Relaxed structures from a DFT study of V on Si's site at the Si core of the basal 90° Shockley partial in SiC (P63mc)

They can include metastable forms and reference structures, such as a clean host or a free molecule. Learned potentials proposed many of the starting structures, and made any amorphous part.

The defect in the dipole's cell (C448Si447V, charge +1), relaxed in r2SCAN:
896
Lattice="19.5527 -20.1928 -1.5565 17.7566 20.1928 1.5522 0 0 12.3107" pbc="T T T"
Si 8.975 -2.387 -0.185
C 8.89 -5.505 -0.063
C 17.581 -17.965 -0.013
Si 19.374 -17.341 -0.009
C 19.456 -15.448 -0.01
Si 15.94 -14.795 -0.011
Si 21.244 -14.823 -0.011
C 15.97 -12.906 -0.011
C 21.284 -12.92 -0.013
Si 14.205 -12.276 -0.012
Si 19.512 -12.288 -0.012
Si 24.853 -12.31 -0.02
C 14.204 -10.404 -0.013
C 19.52 -10.395 -0.012
C 24.866 -10.395 -0.014
Si 12.428 -9.792 -0.014
Si 17.741 -9.766 -0.011
Si 23.084 -9.756 -0.012
Si 28.435 -9.764 -0.015
C 12.411 -7.918 -0.019
C 17.72 -7.873 -0.01
C 23.077 -7.841 -0.01
C 28.446 -7.83 -0.009
Si 8.883 -7.354 -0.035
Si 14.17 -7.284 -0.012
Si 19.487 -7.242 -0.01
Si 24.858 -7.201 -0.009
Si 30.242 -7.212 -0.015
C 14.129 -5.407 -0.009
C 19.434 -5.351 -0.008
C 24.829 -5.278 -0.007
C 30.271 -5.293 -0.017
Si 10.644 -4.888 -0.019
Si 5.411 -4.812 -0.021
Si 15.871 -4.749 -0.007
Si 21.195 -4.706 -0.008
Si 32.096 -4.694 -0.009
Si 26.618 -4.636 0.02
C 10.653 -3.056 -0.009
C 5.493 -2.926 -0.019
C 15.771 -2.857 0.001
C 21.077 -2.81 -0.01
C 32.189 -2.788 -0.01
Si 13.985 -2.254 0.003
Si 3.794 -2.238 0.011
Si 19.255 -2.197 -0.005
Si 24.593 -2.099 0.005
Si 30.415 -2.112 -0.022
C 13.782 -0.366 0.027
C 19.049 -0.312 -0.002
C 36.016 -0.304 -0.005
C 26.528 -2.67 0.103
C 4.057 -0.345 0.071
Si 5.934 0.244 0.122
Si 11.988 0.229 0.07
Si 27.154 0.534 0.395
Si 9.405 0.204 1.201
C 8.073 -3.028 1.362
Si 25.056 0.532 1.411
C 8.967 2.096 1.413
C 20.234 -17.979 1.533
C 22.12 -15.464 1.529
C 16.807 -15.433 1.527
Si 23.921 -14.85 1.522
Si 18.586 -14.808 1.527
C 13.325 -12.884 1.528
C 18.623 -12.912 1.527
C 23.954 -12.937 1.521
Si 16.856 -12.282 1.527
Si 22.179 -12.295 1.525
C 11.549 -10.413 1.526
C 16.859 -10.399 1.527
C 22.191 -10.392 1.526
C 27.54 -10.406 1.522
Si 9.772 -9.809 1.524
Si 15.083 -9.777 1.527
Si 20.408 -9.762 1.528
Si 25.761 -9.755 1.525
C 9.765 -7.945 1.511
C 15.062 -7.894 1.525
C 20.391 -7.861 1.529
C 25.763 -7.828 1.528
Si 11.529 -7.326 1.526
Si 16.822 -7.257 1.529
Si 22.165 -7.226 1.53
Si 27.55 -7.19 1.532
C 6.258 -5.457 1.516
C 11.509 -5.465 1.529
C 16.771 -5.372 1.532
C 22.118 -5.328 1.53
C 27.558 -5.256 1.541
Si 8.031 -4.877 1.457
Si 13.24 -4.788 1.529
Si 18.522 -4.726 1.532
Si 23.888 -4.675 1.534
Si 29.394 -4.659 1.532
C 2.893 -2.871 1.542
C 13.166 -2.897 1.541
C 18.408 -2.833 1.535
C 23.768 -2.778 1.536
C 29.469 -2.759 1.532
Si 6.375 -2.358 1.526
Si 11.395 -2.311 1.526
Si 16.604 -2.216 1.542
Si 21.923 -2.171 1.534
Si 33.135 -2.174 1.532
C 21.683 -0.291 1.532
C 33.366 -0.281 1.503
Si 19.881 0.331 1.541
Si 35.17 0.337 1.525
Si 29.937 0.398 1.526
C 14.379 2.178 1.55
C 19.719 2.222 1.542
Si 5.183 2.797 1.544
Si 10.751 2.757 1.515
Si 16.149 2.823 1.546
Si 21.46 2.869 1.542
Si 31.862 2.894 1.544
C 5.249 4.699 1.535
C 10.687 4.661 1.531
C 16.065 4.713 1.543
C 21.393 4.751 1.546
C 31.921 4.778 1.543
Si 7.057 5.308 1.508
Si 12.468 5.316 1.539
Si 17.835 5.356 1.543
Si 28.426 5.456 1.548
C 7.078 7.232 1.527
C 12.443 7.227 1.541
C 17.797 7.251 1.543
C 23.117 7.283 1.548
C 28.425 7.318 1.542
Si 10.655 7.853 1.538
Si 16.012 7.87 1.543
Si 21.34 7.889 1.545
Si 26.65 7.915 1.548
C 10.659 9.773 1.542
C 16.008 9.765 1.544
C 21.329 9.765 1.543
C 26.644 9.774 1.538
Si 14.231 10.401 1.544
Si 19.559 10.397 1.544
Si 24.868 10.383 1.54
C 24.867 12.249 1.535
C 14.255 12.308 1.547
C 19.574 12.287 1.545
Si 16.045 12.928 1.547
Si 21.35 12.899 1.542
C 16.101 14.823 1.55
C 21.392 14.78 1.543
Si 17.898 15.449 1.55
Si 27.694 -2.079 1.63
C 11.154 -0.421 1.592
C 1.348 -0.316 1.551
C 16.387 -0.331 1.558
Si 3.156 0.303 1.568
Si 14.565 0.285 1.583
C 3.355 2.195 1.551
C 30.084 2.286 1.559
C 24.909 2.382 1.55
Si 26.661 2.989 1.605
C 26.665 4.84 1.571
Si 23.142 5.407 1.553
C 18.012 17.346 1.556
Si 16.267 17.994 1.553
C 28.16 -0.235 1.74
C 6.747 -0.522 1.758
C 8.278 -0.527 2.472
Si 8.809 -2.357 2.905
Si 8.883 -7.341 3.045
C 8.879 -5.481 3.02
Si 10.618 -4.832 3.049
Si 24.676 -2.117 3.045
C 24.402 -0.238 3.003
C 30.823 -0.249 3.016
Si 7.942 2.72 2.971
C 7.954 4.643 3.026
C 17.576 -17.964 3.066
Si 19.37 -17.34 3.069
C 19.453 -15.447 3.067
Si 15.95 -14.782 3.067
Si 21.242 -14.822 3.066
C 15.976 -12.898 3.067
C 21.282 -12.919 3.064
Si 14.208 -12.278 3.068
Si 19.511 -12.288 3.066
Si 24.855 -12.311 3.058
C 14.206 -10.406 3.067
C 19.52 -10.395 3.067
C 24.867 -10.396 3.063
Si 12.431 -9.796 3.064
Si 17.74 -9.767 3.067
Si 23.084 -9.756 3.065
Si 28.434 -9.76 3.064
C 12.417 -7.928 3.059
C 17.719 -7.874 3.068
C 23.077 -7.842 3.067
C 28.443 -7.825 3.072
Si 14.172 -7.285 3.063
Si 19.487 -7.242 3.068
Si 24.858 -7.199 3.068
Si 30.239 -7.208 3.076
C 14.132 -5.408 3.064
C 19.433 -5.352 3.07
C 24.832 -5.285 3.067
C 30.266 -5.288 3.084
Si 5.412 -4.818 3.065
Si 15.871 -4.747 3.07
Si 21.195 -4.708 3.07
Si 32.096 -4.699 3.075
Si 26.621 -4.621 3.075
C 5.499 -2.94 3.073
C 10.575 -2.937 3.056
C 15.768 -2.854 3.078
C 21.075 -2.815 3.072
C 32.191 -2.803 3.08
C 26.574 -2.686 3.074
Si 3.789 -2.248 3.08
Si 13.976 -2.248 3.085
Si 19.255 -2.198 3.075
Si 30.428 -2.111 3.075
C 13.696 -0.366 3.14
C 3.975 -0.349 3.11
C 19.04 -0.315 3.073
C 36.006 -0.302 3.076
Si 5.768 0.241 3.146
Si 0.51 0.322 3.094
Si 17.239 0.312 3.086
Si 22.541 0.363 3.051
Si 32.571 0.362 3.053
C 6.069 2.132 3.067
C 11.66 2.12 3.086
C 17.066 2.205 3.082
C 22.35 2.248 3.081
C 32.712 2.254 3.077
C 27.527 2.375 3.15
Si 2.49 2.832 3.093
Si 13.45 2.783 3.089
Si 18.819 2.845 3.08
Si 24.066 2.931 3.103
Si 34.489 2.871 3.077
Si 29.279 3 3.094
C 13.375 4.682 3.08
C 18.738 4.731 3.081
C 24.029 4.799 3.1
C 29.3 4.848 3.083
Si 9.758 5.279 3.065
Si 15.155 5.336 3.082
Si 20.496 5.376 3.083
Si 25.781 5.443 3.107
Si 31.071 5.436 3.082
C 9.758 7.21 3.075
C 15.121 7.239 3.082
C 20.462 7.263 3.083
C 25.769 7.308 3.09
Si 7.978 7.863 3.069
Si 13.333 7.86 3.082
Si 18.682 7.879 3.082
Si 23.993 7.904 3.086
Si 29.31 7.918 3.082
C 13.333 9.767 3.083
C 18.673 9.765 3.082
C 23.984 9.769 3.08
Si 11.556 10.417 3.082
Si 16.9 10.399 3.083
Si 22.212 10.391 3.081
C 11.572 12.342 3.087
C 16.921 12.297 3.085
C 22.218 12.27 3.08
Si 13.372 12.948 3.085
Si 18.703 12.918 3.084
Si 23.992 12.868 3.074
C 13.419 14.849 3.088
C 18.758 14.808 3.087
Si 20.543 15.427 3.085
Si 15.231 15.466 3.089
C 15.34 17.364 3.091
Si 18.918 17.98 3.095
Si 11.818 0.22 3.187
Si 27.878 0.569 3.452
Si 8.34 0.214 4.293
C 8.059 -3.007 4.496
Si 29.977 0.54 4.474
C 8.795 2.083 4.503
C 20.232 -17.977 4.607
Si 22.04 -17.358 4.61
C 22.12 -15.463 4.603
C 16.804 -15.435 4.606
Si 18.585 -14.809 4.607
Si 23.92 -14.848 4.597
C 13.322 -12.892 4.607
C 18.623 -12.913 4.606
C 23.954 -12.936 4.597
Si 16.856 -12.281 4.607
Si 22.178 -12.295 4.602
C 11.549 -10.413 4.603
C 16.859 -10.398 4.607
C 22.191 -10.392 4.604
C 27.539 -10.406 4.599
Si 9.773 -9.81 4.599
Si 15.083 -9.776 4.605
Si 20.408 -9.761 4.605
Si 25.761 -9.753 4.603
C 9.766 -7.947 4.584
C 15.061 -7.892 4.604
C 20.393 -7.859 4.607
C 25.761 -7.826 4.607
Si 11.528 -7.324 4.589
Si 16.822 -7.257 4.606
Si 22.168 -7.223 4.607
Si 27.544 -7.179 4.612
C 6.259 -5.463 4.597
C 11.507 -5.459 4.582
C 16.77 -5.372 4.609
C 22.125 -5.323 4.608
C 27.535 -5.24 4.624
Si 8.022 -4.868 4.556
Si 13.247 -4.799 4.603
Si 18.522 -4.727 4.609
Si 23.901 -4.669 4.607
Si 29.343 -4.607 4.609
C 2.896 -2.865 4.621
C 13.18 -2.919 4.613
C 18.407 -2.834 4.613
C 23.81 -2.765 4.599
C 29.342 -2.629 4.606
Si 11.414 -2.364 4.626
Si 6.379 -2.299 4.609
Si 16.606 -2.217 4.617
Si 21.943 -2.171 4.603
Si 33.139 -2.175 4.61
C 1.363 -0.317 4.641
C 16.401 -0.331 4.624
C 21.687 -0.293 4.58
C 33.365 -0.283 4.607
Si 14.591 0.287 4.64
Si 19.883 0.33 4.602
Si 35.166 0.338 4.618
Si 25.113 0.389 4.6
C 3.369 2.19 4.635
C 14.395 2.181 4.623
C 19.716 2.221 4.617
C 24.956 2.284 4.633
C 30.141 2.388 4.622
Si 10.681 2.685 4.599
Si 5.203 2.783 4.628
Si 16.157 2.826 4.621
Si 21.456 2.868 4.618
Si 31.894 2.937 4.618
C 10.654 4.621 4.61
C 5.256 4.689 4.615
C 16.07 4.715 4.62
C 21.391 4.751 4.621
C 26.662 4.831 4.649
C 31.94 4.807 4.619
Si 7.064 5.295 4.588
Si 12.451 5.296 4.616
Si 17.837 5.358 4.62
Si 23.138 5.417 4.627
Si 28.426 5.447 4.632
C 7.08 7.224 4.604
C 12.435 7.217 4.618
C 17.799 7.252 4.621
C 23.114 7.29 4.624
C 28.426 7.313 4.623
Si 10.652 7.854 4.615
Si 16.013 7.87 4.62
Si 21.338 7.891 4.622
Si 26.651 7.913 4.627
C 10.658 9.775 4.619
C 16.008 9.765 4.621
C 21.328 9.767 4.62
C 26.643 9.772 4.616
Si 14.232 10.403 4.621
Si 19.558 10.397 4.621
Si 24.869 10.384 4.617
C 14.254 12.311 4.624
C 19.573 12.286 4.622
C 24.868 12.254 4.612
Si 16.045 12.929 4.624
Si 21.349 12.898 4.62
C 16.101 14.824 4.626
C 21.391 14.779 4.622
Si 17.898 15.451 4.627
C 18.011 17.349 4.633
Si 16.263 17.995 4.631
Si 27.388 -2.061 4.676
C 6.595 -0.402 4.688
Si 3.183 0.299 4.667
Si 26.666 2.974 4.677
C 11.023 -0.534 4.836
C 26.89 -0.234 4.798
C 9.482 -0.555 5.513
Si 8.975 -2.386 5.97
C 17.581 -17.965 6.142
Si 19.373 -17.341 6.146
C 19.455 -15.448 6.145
Si 15.94 -14.795 6.145
Si 21.244 -14.823 6.144
C 15.969 -12.906 6.144
C 21.284 -12.92 6.142
Si 14.205 -12.276 6.144
Si 19.512 -12.288 6.144
Si 24.853 -12.309 6.135
C 14.204 -10.404 6.143
C 19.52 -10.395 6.144
C 24.866 -10.395 6.141
Si 12.428 -9.792 6.142
Si 17.741 -9.766 6.144
Si 23.083 -9.755 6.143
Si 28.434 -9.761 6.14
C 12.411 -7.918 6.136
C 17.72 -7.873 6.145
C 23.076 -7.842 6.146
C 28.443 -7.827 6.147
Si 8.883 -7.354 6.12
Si 14.17 -7.284 6.143
Si 19.488 -7.241 6.146
Si 24.857 -7.199 6.146
Si 30.239 -7.208 6.138
C 8.89 -5.505 6.092
C 14.129 -5.407 6.146
C 19.434 -5.351 6.147
C 30.264 -5.289 6.134
Si 10.644 -4.888 6.136
Si 5.411 -4.812 6.134
Si 15.871 -4.749 6.149
Si 21.197 -4.707 6.146
Si 32.089 -4.692 6.144
C 10.653 -3.056 6.146
C 5.494 -2.926 6.136
C 21.081 -2.811 6.142
C 32.172 -2.785 6.139
Si 19.258 -2.197 6.149
Si 30.389 -2.109 6.124
C 24.228 -0.26 6.104
C 36.015 -0.303 6.15
C 30.647 -0.219 6.079
Si 22.481 0.354 6.128
Si 32.506 0.372 6.125
C 11.687 2.122 6.142
Si 7.953 2.724 6.09
C 7.958 4.647 6.125
Si 9.759 5.283 6.144
Si 7.978 7.863 6.146
C 24.829 -5.283 6.153
Si 26.618 -4.62 6.186
C 15.771 -2.858 6.156
Si 13.985 -2.254 6.158
Si 3.794 -2.238 6.166
Si 24.636 -2.111 6.168
C 13.782 -0.366 6.182
C 4.057 -0.345 6.227
C 19.05 -0.312 6.152
Si 11.988 0.229 6.226
Si 0.505 0.323 6.168
Si 17.234 0.312 6.165
C 6.1 2.142 6.183
C 17.064 2.204 6.162
C 22.342 2.247 6.152
C 32.7 2.256 6.156
C 27.513 2.351 6.228
Si 13.462 2.795 6.153
Si 18.819 2.843 6.158
Si 24.06 2.937 6.154
Si 29.269 2.947 6.176
Si 34.485 2.868 6.158
C 13.38 4.689 6.156
C 18.738 4.729 6.159
C 24.026 4.802 6.159
C 29.292 4.816 6.169
Si 15.158 5.339 6.157
Si 20.497 5.375 6.16
Si 25.781 5.441 6.182
Si 31.064 5.424 6.16
C 9.759 7.212 6.152
C 15.123 7.241 6.158
C 20.462 7.262 6.161
C 25.769 7.307 6.168
Si 13.334 7.859 6.156
Si 18.682 7.879 6.16
Si 23.993 7.903 6.163
Si 29.31 7.919 6.16
C 13.334 9.765 6.158
C 18.673 9.765 6.16
C 23.984 9.769 6.157
Si 11.557 10.413 6.158
Si 16.9 10.398 6.161
Si 22.212 10.39 6.159
C 11.576 12.332 6.163
C 16.921 12.297 6.162
C 22.219 12.269 6.158
Si 13.374 12.946 6.164
Si 18.703 12.918 6.162
Si 23.992 12.865 6.153
C 13.422 14.847 6.168
C 18.758 14.809 6.164
Si 20.544 15.43 6.163
Si 15.232 15.465 6.166
C 15.342 17.363 6.17
Si 18.92 17.98 6.175
C 26.566 -2.683 6.253
Si 5.934 0.244 6.278
Si 27.165 0.539 6.524
Si 9.405 0.204 7.357
C 8.073 -3.028 7.518
Si 8.031 -4.877 7.612
Si 25.071 0.539 7.556
C 8.967 2.096 7.568
C 20.234 -17.979 7.688
C 22.12 -15.464 7.684
C 16.806 -15.433 7.683
Si 23.921 -14.85 7.677
Si 18.585 -14.808 7.682
C 13.324 -12.887 7.684
C 18.623 -12.912 7.682
C 23.954 -12.937 7.676
Si 16.856 -12.282 7.682
Si 22.179 -12.295 7.681
C 11.549 -10.413 7.682
C 16.859 -10.399 7.682
C 22.191 -10.393 7.682
C 27.54 -10.406 7.678
Si 9.772 -9.809 7.679
Si 15.083 -9.778 7.682
Si 20.407 -9.762 7.683
Si 25.761 -9.755 7.68
C 9.765 -7.945 7.667
C 15.062 -7.895 7.681
C 20.391 -7.861 7.685
C 25.763 -7.829 7.685
Si 11.529 -7.326 7.681
Si 16.822 -7.257 7.684
Si 22.165 -7.226 7.684
Si 27.55 -7.191 7.691
C 6.258 -5.457 7.671
C 11.509 -5.465 7.684
C 16.77 -5.372 7.687
C 22.117 -5.329 7.687
C 27.559 -5.26 7.705
Si 13.24 -4.788 7.684
Si 18.522 -4.726 7.686
Si 23.887 -4.675 7.686
Si 29.395 -4.66 7.688
C 2.893 -2.871 7.697
C 13.166 -2.897 7.696
C 18.408 -2.833 7.688
C 23.766 -2.779 7.689
C 29.47 -2.762 7.693
Si 6.375 -2.358 7.681
Si 11.395 -2.311 7.681
Si 16.604 -2.216 7.696
Si 21.923 -2.172 7.686
Si 33.135 -2.174 7.678
Si 27.691 -2.085 7.748
C 11.154 -0.421 7.747
C 1.348 -0.316 7.706
C 16.387 -0.331 7.713
C 21.684 -0.291 7.684
C 33.365 -0.281 7.657
Si 3.156 0.303 7.723
Si 14.565 0.285 7.738
Si 19.882 0.331 7.694
Si 35.169 0.337 7.68
Si 29.935 0.396 7.676
C 3.355 2.195 7.706
C 14.379 2.178 7.705
C 19.719 2.222 7.697
C 30.083 2.285 7.714
C 24.905 2.387 7.708
Si 5.183 2.797 7.699
Si 10.751 2.757 7.67
Si 16.149 2.823 7.701
Si 21.46 2.869 7.693
Si 31.861 2.894 7.699
C 5.249 4.699 7.691
C 10.687 4.661 7.686
C 16.065 4.713 7.698
C 21.393 4.751 7.7
C 26.664 4.84 7.732
C 31.92 4.777 7.699
Si 7.057 5.309 7.664
Si 12.468 5.316 7.694
Si 17.835 5.356 7.698
Si 23.142 5.407 7.705
Si 28.425 5.455 7.704
C 7.078 7.232 7.682
C 12.443 7.227 7.696
C 17.797 7.251 7.698
C 23.117 7.283 7.702
C 28.425 7.318 7.698
Si 10.655 7.854 7.693
Si 16.012 7.87 7.698
Si 21.34 7.889 7.7
Si 26.65 7.915 7.704
C 10.658 9.774 7.697
C 16.008 9.765 7.699
C 21.329 9.765 7.698
C 26.644 9.774 7.694
Si 14.231 10.401 7.699
Si 19.559 10.396 7.699
Si 24.868 10.383 7.695
C 24.867 12.249 7.69
C 14.255 12.308 7.701
C 19.574 12.287 7.7
Si 16.045 12.928 7.702
Si 21.35 12.899 7.697
C 16.101 14.823 7.704
C 21.392 14.78 7.698
Si 17.898 15.449 7.704
C 18.012 17.346 7.71
Si 16.267 17.994 7.706
Si 26.658 2.987 7.758
C 6.747 -0.522 7.913
C 28.159 -0.241 7.884
C 8.278 -0.527 8.627
Si 8.809 -2.357 9.061
Si 7.942 2.72 9.127
C 17.577 -17.964 9.221
Si 19.37 -17.34 9.225
C 19.453 -15.448 9.222
Si 15.95 -14.783 9.222
Si 21.242 -14.822 9.221
C 15.976 -12.899 9.222
C 21.282 -12.919 9.22
Si 14.207 -12.279 9.223
Si 19.511 -12.288 9.221
Si 24.855 -12.312 9.213
C 14.206 -10.407 9.222
C 19.52 -10.395 9.222
C 24.867 -10.397 9.219
Si 12.431 -9.796 9.22
Si 17.74 -9.768 9.222
Si 23.084 -9.757 9.221
Si 28.435 -9.763 9.219
C 12.417 -7.928 9.214
C 17.718 -7.875 9.223
C 23.076 -7.843 9.223
C 28.446 -7.83 9.228
Si 8.883 -7.341 9.201
Si 14.172 -7.285 9.218
Si 19.486 -7.243 9.223
Si 24.857 -7.204 9.223
Si 30.243 -7.213 9.229
C 8.879 -5.481 9.175
C 14.132 -5.408 9.219
C 19.432 -5.352 9.226
C 24.829 -5.284 9.226
C 30.274 -5.295 9.235
Si 5.412 -4.818 9.22
Si 10.618 -4.832 9.204
Si 15.871 -4.747 9.226
Si 21.193 -4.709 9.224
Si 32.103 -4.702 9.228
Si 26.617 -4.641 9.233
C 5.499 -2.94 9.228
C 10.575 -2.937 9.211
C 15.768 -2.854 9.233
C 21.071 -2.815 9.224
C 32.21 -2.807 9.228
C 26.534 -2.684 9.224
Si 3.789 -2.247 9.236
Si 13.976 -2.248 9.24
Si 19.252 -2.198 9.228
Si 24.638 -2.105 9.202
Si 30.456 -2.117 9.218
C 19.039 -0.314 9.227
C 30.821 -0.251 9.172
C 36.005 -0.302 9.231
C 24.396 -0.23 9.155
Si 0.509 0.322 9.249
Si 17.238 0.312 9.24
Si 22.532 0.368 9.202
Si 32.571 0.362 9.208
C 6.069 2.132 9.222
C 11.66 2.12 9.241
C 17.066 2.205 9.237
C 22.346 2.25 9.236
C 32.712 2.253 9.232
Si 2.49 2.832 9.248
Si 13.45 2.783 9.245
Si 18.818 2.846 9.234
Si 34.489 2.871 9.232
Si 29.277 2.992 9.25
C 7.954 4.643 9.181
C 13.375 4.682 9.236
C 18.738 4.731 9.236
C 29.296 4.842 9.239
Si 9.758 5.279 9.22
Si 15.155 5.336 9.237
Si 20.496 5.376 9.237
Si 31.069 5.433 9.237
C 9.758 7.21 9.23
C 15.122 7.239 9.237
C 20.462 7.263 9.238
C 25.769 7.308 9.247
Si 7.979 7.863 9.224
Si 13.333 7.86 9.237
Si 18.682 7.879 9.237
Si 23.993 7.904 9.241
Si 29.31 7.917 9.238
C 13.333 9.767 9.238
C 18.673 9.765 9.237
C 23.984 9.769 9.235
Si 11.556 10.416 9.236
Si 16.9 10.399 9.238
Si 22.211 10.391 9.236
C 11.572 12.342 9.239
C 16.921 12.297 9.24
C 22.218 12.27 9.236
Si 13.372 12.948 9.238
Si 18.703 12.918 9.239
Si 23.992 12.868 9.229
C 13.419 14.849 9.239
C 18.758 14.808 9.242
Si 20.543 15.427 9.24
Si 15.231 15.465 9.242
C 15.34 17.364 9.242
Si 18.918 17.98 9.25
C 13.696 -0.366 9.295
C 3.975 -0.349 9.265
Si 5.768 0.241 9.301
Si 11.818 0.22 9.342
C 27.523 2.357 9.311
Si 24.059 2.939 9.252
C 24.026 4.804 9.255
Si 25.78 5.444 9.263
Si 27.877 0.54 9.595
Si 8.34 0.214 10.448
Si 29.976 0.532 10.634
C 9.766 -7.947 10.739
Si 11.528 -7.324 10.744
C 11.507 -5.459 10.737
Si 8.022 -4.868 10.711
C 8.059 -3.007 10.651
C 21.681 -0.29 10.734
C 8.795 2.083 10.658
Si 7.064 5.295 10.743
C 20.232 -17.978 10.763
Si 22.04 -17.358 10.766
C 22.12 -15.463 10.759
C 16.804 -15.435 10.761
Si 18.585 -14.809 10.762
Si 23.92 -14.848 10.752
C 13.321 -12.893 10.762
C 18.623 -12.913 10.761
C 23.954 -12.936 10.752
Si 16.856 -12.282 10.762
Si 22.178 -12.295 10.758
C 11.549 -10.413 10.758
C 16.859 -10.398 10.762
C 22.191 -10.392 10.76
C 27.54 -10.408 10.755
Si 9.773 -9.809 10.754
Si 15.083 -9.776 10.76
Si 20.408 -9.761 10.761
Si 25.761 -9.756 10.758
C 15.061 -7.892 10.759
C 20.392 -7.859 10.762
C 25.763 -7.826 10.762
Si 16.822 -7.257 10.762
Si 22.167 -7.224 10.762
Si 27.55 -7.189 10.767
C 6.259 -5.463 10.752
C 16.769 -5.372 10.764
C 22.122 -5.324 10.763
C 27.546 -5.238 10.778
Si 13.247 -4.799 10.759
Si 18.521 -4.727 10.765
Si 23.893 -4.669 10.761
Si 29.37 -4.619 10.764
C 2.896 -2.865 10.777
C 13.181 -2.919 10.768
C 18.406 -2.833 10.768
C 23.789 -2.764 10.753
C 29.426 -2.664 10.758
Si 11.414 -2.364 10.781
Si 6.379 -2.299 10.764
Si 16.605 -2.217 10.772
Si 21.925 -2.17 10.757
Si 33.146 -2.176 10.765
V 27.422 -2.067 10.831
C 6.595 -0.402 10.843
C 1.363 -0.317 10.796
C 16.401 -0.331 10.779
C 33.366 -0.283 10.762
Si 3.183 0.298 10.822
Si 14.59 0.287 10.795
Si 19.878 0.331 10.757
Si 35.167 0.338 10.773
Si 25.066 0.42 10.754
C 3.369 2.19 10.79
C 14.395 2.181 10.778
C 19.714 2.222 10.772
C 24.943 2.299 10.787
C 30.14 2.38 10.777
Si 10.681 2.685 10.754
Si 5.203 2.783 10.783
Si 16.157 2.826 10.776
Si 21.452 2.871 10.773
Si 31.894 2.934 10.773
Si 26.663 2.969 10.832
C 10.654 4.62 10.765
C 5.256 4.689 10.771
C 16.07 4.715 10.775
C 21.389 4.753 10.777
C 26.66 4.826 10.805
C 31.939 4.804 10.775
Si 12.451 5.296 10.772
Si 17.837 5.358 10.775
Si 23.136 5.42 10.783
Si 28.424 5.444 10.787
C 7.08 7.224 10.759
C 12.435 7.216 10.773
C 17.799 7.252 10.776
C 23.113 7.291 10.78
C 28.425 7.311 10.779
Si 10.653 7.854 10.77
Si 16.013 7.87 10.775
Si 21.337 7.892 10.777
Si 26.651 7.913 10.782
C 10.659 9.773 10.774
C 16.008 9.765 10.776
C 21.328 9.767 10.776
C 26.644 9.772 10.771
Si 14.232 10.403 10.776
Si 19.558 10.397 10.777
Si 24.869 10.384 10.773
C 14.254 12.311 10.778
C 19.573 12.286 10.778
C 24.868 12.254 10.767
Si 16.045 12.929 10.779
Si 21.349 12.898 10.775
C 16.101 14.824 10.781
C 21.391 14.779 10.777
Si 17.898 15.451 10.782
C 18.011 17.349 10.787
Si 16.263 17.995 10.784
C 11.023 -0.534 10.991
C 26.827 -0.234 10.957
C 9.482 -0.555 11.668
C 30.65 -0.221 12.238
Si 7.953 2.723 12.246
C 24.213 -0.252 12.26
Si 0.505 0.323 12.323
Si 17.233 0.312 12.321
Si 22.465 0.36 12.286
Si 32.509 0.371 12.281
C 6.1 2.142 12.339
C 11.687 2.122 12.297
C 17.063 2.204 12.318
C 22.337 2.25 12.308
C 32.7 2.255 12.311
Si 13.462 2.795 12.308
Si 18.818 2.843 12.315
Si 24.054 2.942 12.314
Si 29.271 2.943 12.331
Si 34.485 2.868 12.314
C 7.958 4.647 12.281
C 13.38 4.689 12.311
C 18.738 4.73 12.315
C 24.024 4.804 12.316
C 29.291 4.813 12.324
Si 9.759 5.283 12.3
Si 15.158 5.339 12.312
Si 20.496 5.375 12.317
Si 25.78 5.442 12.336
Si 31.063 5.423 12.315
C 9.759 7.212 12.307
C 15.123 7.24 12.313
C 20.462 7.263 12.316
C 25.769 7.306 12.322
Si 7.979 7.862 12.302
Si 13.334 7.859 12.311
Si 18.682 7.879 12.316
Si 23.992 7.904 12.319
Si 29.31 7.918 12.315
C 13.335 9.765 12.313
C 18.673 9.765 12.316
C 23.984 9.769 12.313
Si 11.558 10.412 12.314
Si 16.9 10.399 12.316
Si 22.211 10.39 12.314
C 11.578 12.331 12.318
C 16.921 12.298 12.318
C 22.218 12.269 12.313
Si 13.375 12.945 12.32
Si 18.703 12.918 12.317
Si 23.992 12.865 12.308
C 13.425 14.846 12.323
C 18.757 14.809 12.319
Si 20.544 15.43 12.318
Si 15.235 15.464 12.322
C 15.347 17.363 12.325
Si 18.919 17.98 12.33
C 27.514 2.338 12.379
